Relaxed surfaces of PoSn5Te4 (I4mm)

Miller indices refer to the conventional cell with roughly a = 4.5 Å, c = 31.9 Å. A slab's termination, or an adsorbate's site, needn't be the most stable one. Unless it was free, the lattice is the bulk crystal's, which may come from another functional.

A (110) slab (4 Po, 20 Sn and 16 Te atoms), relaxed in r2SCAN+rVV10:
40
Lattice="6.3598 0 0 -3.1799 16.0234 0 0 0 23.8397" pbc="T T F"
Po 3.174 16.006 6.985
Te 3.174 3.211 7.168
Te -0.004 6.398 7.171
Te 3.173 9.591 7.174
Te -0.004 12.778 7.169
Sn 0.015 3.39 7.349
Sn 3.183 0.199 7.361
Sn 3.182 6.569 7.364
Sn 0.013 9.774 7.358
Sn 3.188 12.905 7.35
Sn -0.002 0.116 10.011
Sn 3.187 3.33 10.121
Sn -0.004 6.496 10.121
Sn 3.185 9.719 10.132
Sn 0.001 12.858 10.116
Te -0.005 3.205 10.275
Te 3.176 6.406 10.29
Te -0.005 9.589 10.29
Te 3.176 12.794 10.277
Po -0.005 16.01 10.368
Te -0.004 6.406 13.549
Te 3.175 9.589 13.549
Po 3.175 16.01 13.472
Te 3.175 3.205 13.564
Te -0.004 12.794 13.563
Sn 0.007 3.33 13.719
Sn 3.176 6.496 13.719
Sn 0.005 9.719 13.708
Sn 3.181 12.858 13.723
Sn 3.177 0.116 13.829
Sn 0.003 0.199 16.478
Sn 3.195 3.39 16.49
Sn 0.002 6.569 16.475
Sn 3.193 9.774 16.481
Sn 0.008 12.905 16.489
Te -0.006 3.211 16.672
Te 3.176 6.398 16.668
Te -0.007 9.591 16.665
Te 3.176 12.778 16.67
Po -0.005 16.006 16.854

A (112) slab (4 Po, 20 Sn and 16 Te atoms), relaxed in r2SCAN+rVV10 with the first 16 atoms held:
40
Lattice="6.3598 0 0 0 16.3359 0 0 0 26.1894" pbc="T T F"
Te 0 5.025 10.887
Sn 3.18 5.185 10.918
Te 3.18 8.152 11.507
Sn 0 8.333 11.543
Te 0 11.275 12.127
Sn 3.18 11.395 12.151
Po 3.18 14.436 12.754
Sn 0 14.673 12.801
Te 0 1.295 13.388
Sn 3.18 1.458 13.421
Te 3.18 4.406 14.006
Sn 0 4.566 14.037
Te 0 7.533 14.626
Sn 3.18 7.714 14.662
Te 3.18 10.656 15.246
Sn 0 10.776 15.27
Te 0 2.567 7.207
Sn 3.18 2.718 7.41
Te 3.18 5.579 7.884
Sn 0 5.471 7.958
Te 0 8.804 8.571
Sn 3.18 8.951 8.653
Te 3.18 11.885 9.141
Sn 0 11.791 9.202
Po 0 15.069 9.741
Sn 3.18 15.152 9.824
Sn 0 1.918 10.053
Te 3.18 1.898 10.254
Po 0 13.826 15.976
Sn 3.18 14.063 16.171
Sn 0 0.896 16.305
Te 3.18 0.694 16.425
Te 0 3.84 17.044
Sn 3.18 4.023 16.955
Sn 0 6.935 17.502
Te 3.18 6.932 17.613
Sn 3.18 10.277 18.208
Te 0 10.042 18.306
Sn 0 12.92 18.846
Po 3.18 13.206 19.09

A (001) slab (1 Po, 5 Sn and 4 Te atoms), relaxed in r2SCAN+rVV10 with the first 2 atoms held:
10
Lattice="4.4971 0 0 0 4.4971 0 0 0 27.224" pbc="T T F"
Te 0 0 13.58
Sn 2.249 2.249 13.743
Po 0 0 7.291
Sn 2.249 2.249 7.533
Sn 0 0 10.405
Te 2.249 2.249 10.521
Sn 0 0 16.896
Te 2.249 2.249 16.889
Te 0 0 19.914
Sn 2.249 2.249 19.865

A (114) slab (8 Po, 40 Sn and 32 Te atoms), relaxed in r2SCAN+rVV10 with the first 28 atoms held:
80
Lattice="6.3598 0 0 0 34.4788 0 0 0 26.1676" pbc="T T F"
Po 0 13.679 11.294
Po 3.18 30.918 11.294
Sn 3.18 13.904 11.383
Sn 0 31.143 11.383
Te 3.18 6.552 11.887
Te 0 23.791 11.887
Sn 0 6.723 11.955
Sn 3.18 23.963 11.955
Te 3.18 16.707 12.496
Te 0 33.946 12.496
Sn 0 16.861 12.557
Sn 3.18 34.101 12.557
Te 0 9.511 13.061
Sn 3.18 9.625 13.106
Te 3.18 26.751 13.061
Sn 0 26.864 13.106
Te 3.18 2.416 13.666
Sn 0 2.567 13.726
Te 0 19.655 13.666
Sn 3.18 19.807 13.726
Po 3.18 12.506 14.25
Po 0 29.745 14.25
Sn 0 12.731 14.339
Sn 3.18 29.97 14.339
Te 0 5.379 14.842
Te 3.18 22.618 14.842
Sn 3.18 5.55 14.91
Sn 0 22.789 14.91
Te 0 11.949 7.194
Sn 3.18 12.021 7.452
Te 3.18 4.822 7.841
Te 0 22.07 7.841
Sn 3.18 22.154 8.05
Sn 0 4.914 8.089
Po 3.18 14.898 8.327
Sn 0 14.678 8.404
Po 0 32.054 8.443
Sn 3.18 32.383 8.612
Te 0 7.687 9.046
Te 3.18 24.91 9.019
Sn 3.18 7.574 9.085
Sn 0 24.859 9.128
Sn 0 0.399 9.672
Te 3.18 0.606 9.677
Te 0 17.841 9.737
Sn 3.18 17.89 9.806
Sn 0 10.827 9.884
Te 3.18 10.787 10.095
Te 0 27.941 10.364
Sn 3.18 27.878 10.351
Sn 0 20.837 10.47
Sn 3.18 3.759 10.559
Te 0 3.644 10.742
Te 3.18 20.859 10.703
Te 3.18 32.729 15.538
Te 0 15.538 15.586
Sn 0 32.759 15.646
Sn 3.18 15.653 15.707
Sn 0 8.478 15.782
Te 3.18 8.382 15.894
Te 0 25.566 16.172
Sn 3.18 25.544 16.256
Sn 0 18.657 16.417
Sn 3.18 1.613 16.53
Te 3.18 18.534 16.529
Te 0 1.358 16.616
Sn 3.18 11.695 17.198
Sn 0 28.913 17.202
Po 0 11.377 17.288
Po 3.18 28.598 17.356
Sn 0 4.14 17.543
Te 3.18 4.31 17.661
Sn 3.18 21.675 17.697
Te 0 21.51 17.787
Sn 0 14.248 18.224
Sn 3.18 31.485 18.212
Te 3.18 14.394 18.381
Te 0 31.622 18.368
Sn 0 24.278 18.784
Te 3.18 24.372 18.942
